Relaxed structures: P63/mmc Sr(0001) on I41/a BaWO4(101)

5 cells of Sr(0001) on 2 of BaWO4(101), with [1-100] along [11-1]; the film is strained by +1.7% and −4.1% in the plane and +0.2% along its normal. The learned potential PET-MAD placed the film on the substrate, for up to three pairs of terminations. DFT then relaxed up to 6 Å on each side of the interface, with the rest of the substrate held and the rest of the film rigid, and the same atoms of each slab alone.

The interface (Ba16O64Sr20W16), relaxed in r2SCAN+rVV10:
116
Lattice="-2.8045 6.8779 0 -8.4136 -6.8779 0 0 0 46.08" pbc="T T F"
O -6.673 -0.281 6.896
O -1.065 -0.281 6.896
Ba -8.337 1.78 7.011
Ba -2.728 1.78 7.011
O -4.987 -2.6 7.232
O -2.182 4.278 7.232
O -7.749 -3.771 7.791
O -4.944 3.107 7.791
W -5.565 -1.112 7.999
W -2.76 5.766 7.999
O -9.776 -0.011 8.266
O -4.167 -0.011 8.266
O -6.947 1.68 9.203
O -1.338 1.68 9.203
W -8.416 -4.022 9.405
W -5.611 2.856 9.405
O -6.338 -1.468 9.58
O -3.533 5.41 9.58
O -9.113 -2.562 10.158
O -3.504 -2.562 10.158
O -7.107 -4.632 10.455
O -4.302 2.246 10.455
Ba -8.409 -0.021 10.675
Ba -2.8 -0.021 10.675
Ba -5.609 -2.851 11.958
Ba -2.804 4.027 11.958
O -6.904 1.781 12.177
O -1.295 1.781 12.177
O -10.501 -0.281 12.464
O -4.892 -0.281 12.464
O -7.697 -1.322 12.929
O -2.088 -1.322 12.929
W -8.414 -5.718 13.239
W -5.609 1.16 13.239
O -7.118 -4.513 13.486
O -4.314 2.365 13.486
O -9.709 -2.912 14.272
O -4.1 -2.912 14.272
W -8.414 -1.707 14.519
W -2.804 -1.707 14.519
O -6.326 0.775 14.829
O -0.717 0.775 14.829
O -9.13 -0.266 15.294
O -3.521 -0.266 15.294
O -7.118 -2.328 15.581
O -4.314 4.55 15.581
Ba -5.609 -4.574 15.8
Ba -2.804 2.304 15.8
Ba -5.609 -0.564 17.08
Ba -2.804 6.314 17.08
O -9.709 -2.81 17.298
O -4.1 -2.81 17.298
O -7.697 -4.872 17.585
O -4.892 2.006 17.585
O -7.697 0.965 18.05
O -2.088 0.965 18.05
W -8.414 -3.431 18.36
W -5.609 3.447 18.36
O -7.118 -2.225 18.607
O -4.314 4.652 18.607
O -9.709 -0.625 19.394
O -4.1 -0.625 19.394
W -8.414 0.58 19.641
W -2.804 0.58 19.641
O -9.13 -3.816 19.951
O -6.326 3.062 19.951
O -6.326 -4.857 20.416
O -3.521 2.021 20.416
O -7.118 -0.041 20.703
O -1.509 -0.041 20.703
Ba -5.609 -2.287 20.921
Ba -2.804 4.591 20.921
Ba -8.37 -5.067 22.209
Ba -5.708 1.793 22.247
O -7.96 -2.525 22.26
O -4.116 -0.434 22.308
O -4.929 4.414 22.691
O -9.817 -0.398 22.788
O -5.12 -4.031 23.312
O -2.073 3.192 23.297
W -8.326 -1.206 23.385
W -2.853 -1.003 23.412
O -6.829 -0.256 23.515
O -1.604 0.244 23.719
O -4.217 1.607 24.571
W -2.902 2.776 24.818
O -7.464 -4.42 24.855
O -3.612 -1.387 24.984
W -5.639 -4.124 25.053
O -8.715 -1.623 25.097
Ba -10.916 0.006 25.533
O -3.612 4.286 25.468
Ba -5.888 -0.256 25.935
O -6.848 2.23 25.95
O -1.836 2.192 26.168
O -5.96 -3.087 26.656
Sr -8.33 -3.187 26.941
Sr -5.65 4.189 26.895
Sr -8.003 2.01 28.367
Sr -2.738 1.528 28.526
Sr -2.458 5.946 29.416
Sr -5.823 -1.293 30.823
Sr -5.177 2.829 31.692
Sr -9.441 -3.085 32.15
Sr -9.041 1.269 32.279
Sr -2.007 -0.102 32.376
Sr -7.361 -3.464 35.609
Sr -3.435 -2.089 35.609
Sr -10.727 -0.713 35.609
Sr -6.8 0.662 35.609
Sr -2.874 2.038 35.609
Sr -9.654 -2.853 39.051
Sr -5.728 -1.478 39.051
Sr -1.802 -0.102 39.051
Sr -9.093 1.274 39.051
Sr -5.167 2.649 39.051

The strained slab of P63/mmc Sr(0001) alone (Sr20), relaxed in r2SCAN+rVV10:
20
Lattice="-2.8045 6.8779 0 -8.4136 -6.8779 0 0 0 24" pbc="T T F"
Sr -7.201 -3.498 6.809
Sr -3.278 -2.119 6.802
Sr -10.569 -0.737 6.787
Sr -6.649 0.63 6.814
Sr -2.721 2.013 6.792
Sr -9.52 -2.881 10.24
Sr -1.666 -0.13 10.234
Sr -5.031 2.617 10.247
Sr -5.589 -1.516 10.252
Sr -8.961 1.238 10.253
Sr -7.314 -3.609 13.771
Sr -3.387 -2.233 13.771
Sr -10.679 -0.858 13.771
Sr -6.753 0.518 13.771
Sr -2.826 1.893 13.771
Sr -9.607 -2.998 17.213
Sr -5.68 -1.622 17.213
Sr -1.754 -0.246 17.213
Sr -9.046 1.129 17.213
Sr -5.119 2.505 17.213
